Relaxed structures: Cmce P(010) on I-42d CuInSe2(101)

8 cells of P(010) on 3 of CuInSe2(101), with [101] along [1-3-1]; the film is strained by −1.3% and −3.2% in the plane and +0.3% along its normal. The learned potential PET-MAD placed the film on the substrate, for up to three pairs of terminations. DFT then relaxed up to 6 Å on each side of the interface, with the rest of the substrate held and the rest of the film rigid, and the same atoms of each slab alone.

The strained slab of Cmce P(010) alone (P160), relaxed in r2SCAN+rVV10:
160
Lattice="8.6791 6.4874 0 -8.6791 6.4874 0 0 0 38.4" pbc="T T F"
P -0.234 2.668 7.453
P -1.7 4.289 7.465
P 2.638 4.289 7.464
P -4.574 5.911 7.453
P -0.235 5.912 7.453
P 4.103 5.911 7.454
P -6.041 7.533 7.464
P -1.702 7.534 7.464
P 2.637 7.534 7.464
P 6.979 7.534 7.465
P -4.574 9.155 7.453
P -0.236 9.156 7.454
P 4.105 9.154 7.453
P -1.702 10.778 7.464
P 2.639 10.776 7.464
P -0.234 12.399 7.453
P 0.466 2.666 9.589
P -2.4 4.288 9.6
P 1.939 4.289 9.599
P -3.873 5.911 9.588
P 0.464 5.911 9.589
P 4.805 5.912 9.588
P -6.739 7.533 9.6
P -2.401 7.534 9.6
P 1.938 7.532 9.6
P 6.28 7.533 9.6
P -3.876 9.154 9.589
P 0.465 9.154 9.589
P 4.806 9.154 9.588
P -2.402 10.776 9.599
P 1.939 10.776 9.599
P 0.466 12.398 9.588
P -0.164 1.039 12.78
P -1.634 2.661 12.792
P 2.706 2.661 12.792
P -4.503 4.283 12.78
P -0.164 4.283 12.78
P 4.176 4.283 12.78
P -5.973 5.905 12.792
P -1.634 5.905 12.792
P 2.706 5.905 12.792
P 7.045 5.905 12.792
P -4.503 7.526 12.78
P -0.164 7.526 12.78
P 4.176 7.526 12.78
P -1.634 9.149 12.792
P 2.706 9.149 12.792
P -0.164 10.77 12.78
P 0.537 1.043 14.916
P -2.334 2.666 14.926
P 2.006 2.666 14.926
P -3.802 4.287 14.916
P 0.537 4.287 14.916
P 4.877 4.287 14.916
P -6.674 5.91 14.926
P -2.334 5.91 14.926
P 2.006 5.91 14.926
P 6.345 5.91 14.926
P -3.802 7.53 14.916
P 0.537 7.53 14.916
P 4.877 7.53 14.916
P -2.334 9.153 14.926
P 2.005 9.153 14.926
P 0.537 10.774 14.916
P -0.164 2.661 18.128
P -1.634 4.283 18.14
P 2.706 4.283 18.14
P -4.503 5.904 18.128
P -0.164 5.904 18.128
P 4.176 5.904 18.128
P -5.973 7.527 18.14
P -1.634 7.527 18.14
P 2.706 7.527 18.14
P 7.045 7.527 18.14
P -4.503 9.148 18.128
P -0.164 9.148 18.128
P 4.176 9.148 18.128
P -1.634 10.771 18.14
P 2.706 10.771 18.14
P -0.164 12.392 18.128
P 0.537 2.665 20.263
P -2.334 4.288 20.274
P 2.005 4.288 20.274
P -3.802 5.908 20.263
P 0.537 5.908 20.263
P 4.877 5.908 20.263
P -6.674 7.532 20.274
P -2.334 7.532 20.274
P 2.006 7.532 20.274
P 6.345 7.532 20.274
P -3.802 9.152 20.263
P 0.537 9.152 20.263
P 4.877 9.152 20.263
P -2.334 10.775 20.274
P 2.006 10.775 20.274
P 0.537 12.396 20.263
P -0.164 1.039 23.475
P -1.634 2.661 23.487
P 2.706 2.661 23.487
P -4.503 4.283 23.475
P -0.164 4.283 23.475
P 4.176 4.283 23.475
P -5.973 5.905 23.487
P -1.634 5.905 23.487
P 2.706 5.905 23.487
P 7.045 5.905 23.487
P -4.503 7.526 23.475
P -0.164 7.526 23.475
P 4.176 7.526 23.475
P -1.634 9.149 23.487
P 2.706 9.149 23.487
P -0.164 10.77 23.475
P 0.537 1.043 25.611
P -2.334 2.666 25.621
P 2.006 2.666 25.621
P -3.802 4.287 25.611
P 0.537 4.287 25.611
P 4.877 4.287 25.611
P -6.674 5.91 25.621
P -2.334 5.91 25.621
P 2.006 5.91 25.621
P 6.345 5.91 25.621
P -3.802 7.53 25.611
P 0.537 7.53 25.611
P 4.877 7.53 25.611
P -2.334 9.153 25.621
P 2.005 9.153 25.621
P 0.537 10.774 25.611
P -0.208 2.668 28.803
P -1.676 4.29 28.813
P 2.664 4.29 28.813
P -4.547 5.911 28.803
P -0.208 5.911 28.803
P 4.132 5.911 28.803
P -6.015 7.533 28.813
P -1.676 7.533 28.813
P 2.664 7.533 28.813
P 7.003 7.533 28.813
P -4.547 9.155 28.803
P -0.208 9.155 28.803
P 4.132 9.155 28.803
P -1.676 10.777 28.813
P 2.664 10.777 28.813
P -0.208 12.399 28.803
P 0.495 2.67 30.92
P -2.383 4.292 30.931
P 1.957 4.292 30.931
P -3.845 5.913 30.92
P 0.495 5.913 30.92
P 4.834 5.913 30.92
P -6.722 7.536 30.931
P -2.383 7.536 30.931
P 1.957 7.536 30.931
P 6.296 7.536 30.931
P -3.845 9.157 30.92
P 0.495 9.157 30.92
P 4.834 9.157 30.92
P -2.383 10.779 30.931
P 1.957 10.779 30.931
P 0.495 12.401 30.92

The interface (Cu30In30P160Se60), relaxed in r2SCAN+rVV10:
280
Lattice="8.6791 6.4874 0 -8.6791 6.4874 0 0 0 64.8" pbc="T T F"
Se 1.609 2.059 6.688
Se -1.284 8.546 6.688
Se 4.502 8.546 6.688
Cu 0.001 0.68 7.462
Cu -2.892 7.167 7.462
Cu 2.894 7.167 7.462
Cu 0.295 3.376 8.056
Cu -2.598 9.863 8.056
Cu 3.188 9.863 8.056
Se -4.482 5.729 8.236
Se 1.304 5.729 8.236
Se 7.09 5.729 8.236
In -5.903 7.874 8.88
In -0.117 7.874 8.88
In 5.669 7.874 8.88
Se -1.355 3.284 9.694
Se -4.248 9.772 9.694
Se 1.538 9.772 9.694
In -2.915 5.309 10.284
In 2.871 5.309 10.284
In -0.022 11.796 10.284
Se -7.224 7.289 11.086
Se -1.438 7.289 11.086
Se 4.348 7.289 11.086
Cu 0 2.654 11.578
Cu -2.893 9.141 11.578
Cu 2.893 9.141 11.578
Se -4.514 4.598 12.225
Se 1.272 4.598 12.225
Se -1.621 11.085 12.225
Cu -5.786 6.542 12.873
Cu 0 6.542 12.873
Cu 5.786 6.542 12.873
Se -1.446 1.922 13.364
Se -4.34 8.409 13.364
Se 1.446 8.409 13.364
In -2.893 3.944 14.167
In 2.893 3.944 14.167
In 0 10.431 14.167
Se -7.058 5.888 14.815
Se -1.272 5.888 14.815
Se 4.514 5.888 14.815
In 0 1.345 15.462
In -2.893 7.833 15.462
In 2.893 7.833 15.462
Se -4.34 3.368 16.266
Se 1.446 3.368 16.266
Se -1.446 9.855 16.266
Cu -5.786 5.234 16.757
Cu 0 5.234 16.757
Cu 5.786 5.234 16.757
Se -4.514 7.178 17.404
Se 1.272 7.178 17.404
Se 7.058 7.178 17.404
Cu -2.893 2.635 18.051
Cu 2.893 2.635 18.051
Cu 0 9.123 18.051
Se -1.447 4.502 18.542
Se 4.34 4.502 18.542
Se 1.446 10.989 18.542
In 0 0.037 19.346
In -2.893 6.524 19.346
In 2.893 6.524 19.346
Se 1.621 1.981 19.993
Se -1.272 8.469 19.993
Se 4.514 8.469 19.993
In 0 3.926 20.641
In -2.893 10.413 20.641
In 2.893 10.413 20.641
Se -4.34 5.948 21.445
Se 1.447 5.948 21.445
Se 7.233 5.948 21.445
Cu -5.786 7.814 21.936
Cu 0 7.814 21.936
Cu 5.786 7.814 21.936
Se -1.621 3.271 22.583
Se 4.165 3.271 22.583
Se 1.272 9.759 22.583
Cu -2.893 5.216 23.23
Cu 2.893 5.216 23.23
Cu 0 11.703 23.23
Se -7.233 7.082 23.721
Se -1.446 7.082 23.721
Se 4.339 7.082 23.721
In 0 2.617 24.525
In -2.893 9.104 24.525
In 2.893 9.104 24.525
Se -4.165 4.561 25.172
Se 1.621 4.561 25.172
Se -1.272 11.049 25.172
In -5.786 6.506 25.82
In 0 6.506 25.82
In 5.786 6.506 25.82
Se -1.456 2.035 26.628
Se -4.349 8.522 26.626
Se 1.436 8.529 26.629
Cu -2.896 3.92 27.14
Cu 2.891 3.92 27.138
Cu -0.015 10.405 27.149
Se -7.395 5.864 27.755
Se -1.61 5.871 27.756
Se 4.175 5.87 27.756
Cu -0.15 1.201 28.5
Cu -3.043 7.7 28.502
Cu 2.763 7.713 28.488
Se 1.314 3.145 28.793
Se 4.232 9.647 28.826
Se -1.609 9.661 28.806
In -5.737 5.289 29.722
In 0.05 5.286 29.72
In 5.801 5.304 29.754
In 0.381 9.242 30.349
In 3.287 2.739 30.366
In -2.487 2.776 30.432
Se 1.712 7.096 30.549
Se -4.065 7.073 30.573
Se 7.492 7.084 30.569
Se 4.167 4.714 31.629
Se 1.315 11.197 31.6
Se -1.459 4.682 31.687
P 0.175 2.68 34.639
P 1.654 4.298 34.597
P -4.148 5.906 34.635
P 0.189 5.926 34.633
P -7.029 7.549 34.62
P -2.683 7.537 34.624
P 1.678 7.533 34.638
P 5.995 7.548 34.64
P -4.151 9.161 34.643
P 0.232 9.175 34.636
P 4.53 9.175 34.641
P -2.683 10.793 34.623
P -2.673 4.295 34.708
P 4.524 5.932 34.684
P 1.706 10.794 34.736
P 0.204 12.394 34.666
P 2.353 4.295 36.748
P -0.493 2.677 36.795
P -1.968 4.3 36.84
P -4.84 5.932 36.783
P -0.497 5.923 36.784
P 3.827 5.915 36.818
P -6.318 7.546 36.757
P -1.974 7.54 36.76
P 2.355 7.539 36.786
P 6.706 7.55 36.777
P -4.848 9.168 36.779
P -0.506 9.163 36.758
P 3.832 9.155 36.791
P -1.981 10.782 36.758
P -0.509 12.409 36.792
P 2.37 10.788 36.872
P 0.205 1.054 40
P -2.665 2.675 39.988
P 1.675 2.675 39.988
P -4.135 4.298 40
P 0.205 4.298 40
P 4.544 4.298 40
P -7.004 5.919 39.988
P -2.665 5.919 39.988
P 1.675 5.919 39.988
P 6.014 5.919 39.988
P -4.135 7.541 40
P 0.205 7.541 40
P 4.545 7.541 40
P -2.665 9.163 39.988
P 1.675 9.163 39.988
P 0.205 10.785 40
P -0.495 1.059 42.134
P -1.964 2.679 42.124
P 2.376 2.679 42.124
P -4.835 4.302 42.134
P -0.495 4.302 42.134
P 3.844 4.302 42.134
P -6.303 5.923 42.124
P -1.964 5.923 42.124
P 2.376 5.923 42.124
P 6.715 5.923 42.124
P -4.835 7.546 42.134
P -0.495 7.546 42.134
P 3.844 7.546 42.134
P -1.964 9.167 42.124
P 2.376 9.167 42.124
P -0.495 10.79 42.134
P 0.205 2.676 45.347
P -2.665 4.297 45.336
P 1.675 4.297 45.336
P -4.135 5.92 45.347
P 0.205 5.92 45.347
P 4.545 5.92 45.347
P -7.004 7.541 45.336
P -2.665 7.541 45.336
P 1.675 7.541 45.336
P 6.014 7.541 45.336
P -4.135 9.163 45.347
P 0.205 9.163 45.347
P 4.545 9.163 45.347
P -2.665 10.784 45.336
P 1.675 10.784 45.336
P 0.205 12.407 45.347
P -0.496 2.681 47.482
P -1.964 4.301 47.471
P 2.376 4.301 47.471
P -4.835 5.924 47.482
P -0.496 5.924 47.482
P 3.844 5.924 47.482
P -6.303 7.545 47.471
P -1.964 7.545 47.471
P 2.376 7.545 47.471
P 6.715 7.545 47.471
P -4.835 9.168 47.482
P -0.496 9.168 47.482
P 3.844 9.168 47.482
P -1.964 10.788 47.471
P 2.376 10.788 47.471
P -0.496 12.412 47.482
P 0.205 1.054 50.695
P -2.665 2.675 50.683
P 1.675 2.675 50.683
P -4.135 4.298 50.695
P 0.205 4.298 50.695
P 4.544 4.298 50.695
P -7.004 5.919 50.683
P -2.665 5.919 50.683
P 1.675 5.919 50.683
P 6.014 5.919 50.683
P -4.135 7.541 50.695
P 0.205 7.541 50.695
P 4.545 7.541 50.695
P -2.665 9.163 50.683
P 1.675 9.163 50.683
P 0.205 10.785 50.695
P -0.495 1.059 52.829
P -1.964 2.679 52.819
P 2.376 2.679 52.819
P -4.835 4.302 52.829
P -0.495 4.302 52.829
P 3.844 4.302 52.829
P -6.303 5.923 52.819
P -1.964 5.923 52.819
P 2.376 5.923 52.819
P 6.715 5.923 52.819
P -4.835 7.546 52.829
P -0.495 7.546 52.829
P 3.844 7.546 52.829
P -1.964 9.167 52.819
P 2.376 9.167 52.819
P -0.495 10.79 52.829
P 0.163 2.682 56.021
P -2.709 4.304 56.011
P 1.631 4.304 56.011
P -4.177 5.926 56.021
P 0.163 5.926 56.021
P 4.502 5.926 56.021
P -7.048 7.548 56.011
P -2.709 7.548 56.011
P 1.631 7.548 56.011
P 5.97 7.548 56.011
P -4.177 9.17 56.021
P 0.163 9.17 56.021
P 4.502 9.17 56.021
P -2.709 10.792 56.011
P 1.631 10.791 56.011
P 0.163 12.414 56.021
P -0.544 2.685 58.139
P -2.006 4.306 58.128
P 2.333 4.306 58.128
P -4.884 5.928 58.139
P -0.544 5.928 58.139
P 3.795 5.928 58.139
P -6.346 7.55 58.128
P -2.006 7.55 58.128
P 2.333 7.55 58.128
P 6.673 7.55 58.128
P -4.884 9.172 58.139
P -0.544 9.172 58.139
P 3.795 9.172 58.139
P -2.006 10.793 58.128
P 2.333 10.793 58.128
P -0.544 12.416 58.139
